Relaxed crystal structures

ZnF2 (Pa-3), relaxed in r2SCAN+rVV10:
{"group": "Pa-3", "cell": {"a": 4.996}, "sites": [["Zn", "4a", 0, 0, 0], ["F", "8c", 0.3425, 0.3425, 0.3425]]}

HgZnF4 (I41/a), relaxed in r2SCAN+rVV10:
{"group": "I4_1/a", "origin": 2, "cell": {"a": 5.283, "c": 11.01}, "sites": [["Hg", "4a", 0, 0.25, 0.125], ["Zn", "4b", 0, 0.25, 0.625], ["F", "16f", 0.1873, -0.0028, 0.2826]]}

ZnHfO2F2 (P2/c), relaxed in r2SCAN+rVV10:
{"group": "P2/c", "cell": {"a": 4.76, "b": 5.654, "c": 5.351, "beta": 88.54}, "sites": [["Zn", "2f", 0.5, 0.6933, 0.25], ["Hf", "2e", 0, 0.1439, 0.25], ["O", "4g", 0.2259, 0.8887, 0.4216], ["F", "4g", 0.2708, 0.397, 0.404]]}

ZnTaO3F (Pc), relaxed in r2SCAN+rVV10:
{"group": "Pc", "cell": {"a": 4.671, "b": 5.648, "c": 5.153, "beta": 88.85}, "sites": [["Zn", "2a", 0.5, 0.6713, 0.25], ["Ta", "2a", 0.0447, 0.1579, 0.2971], ["O", "2a", 0.2519, 0.8955, 0.4525], ["O", "2a", 0.8051, 0.8814, 0.1022], ["O", "2a", 0.2957, 0.3875, 0.4102], ["F", "2a", 0.7764, 0.3748, 0.1101]]}

ZnTaO3F (Pc), relaxed in B3LYP:
{"group": "Pc", "cell": {"a": 4.774, "b": 5.716, "c": 5.248, "beta": 87.67}, "sites": [["Zn", "2a", 0.5, 0.6719, 0.25], ["Ta", "2a", 0.051, 0.1568, 0.3063], ["O", "2a", 0.2507, 0.8939, 0.4575], ["O", "2a", 0.8149, 0.8796, 0.1109], ["O", "2a", 0.3003, 0.3823, 0.4137], ["F", "2a", 0.7858, 0.3721, 0.1332]]}

ZnTa2O6 (P312), relaxed in r2SCAN+rVV10:
{"group": "P312", "cell": {"a": 5.046, "c": 4.507}, "sites": [["Zn", "1a", 0, 0, 0], ["Ta", "1c", "1/3", "2/3", 0], ["Ta", "1f", "2/3", "1/3", 0.5], ["O", "6l", 0.3526, 0.0012, 0.2469]]}

ZnTaO3F (P-1), relaxed in r2SCAN+rVV10:
{"group": "P-1", "cell": {"a": 4.742, "b": 5.716, "c": 5.122, "alpha": 87.41, "beta": 89.05, "gamma": 93.31}, "sites": [["Zn", "2i", 0.4929, 0.6879, 0.285], ["Ta", "2i", 0.045, 0.161, 0.2484], ["O", "2i", 0.219, 0.9015, 0.4341], ["O", "2i", 0.7741, 0.8816, 0.0808], ["O", "2i", 0.273, 0.3936, 0.3868], ["F", "2i", 0.755, 0.3618, 0.0944]]}

ZnTaO3F (P21), relaxed in r2SCAN+rVV10:
{"group": "P2_1", "cell": {"a": 4.742, "b": 4.756, "c": 6.173, "beta": 91.88}, "sites": [["Ta", "2a", 0.7502, 0, 0.8784], ["Zn", "2a", 0.7938, 0.0477, 0.3664], ["O", "2a", 0.0365, 0.3312, 0.8922], ["O", "2a", 0.4425, 0.7397, 0.8861], ["O", "2a", 0.0751, 0.3571, 0.366], ["F", "2a", 0.4558, 0.7499, 0.3523]]}
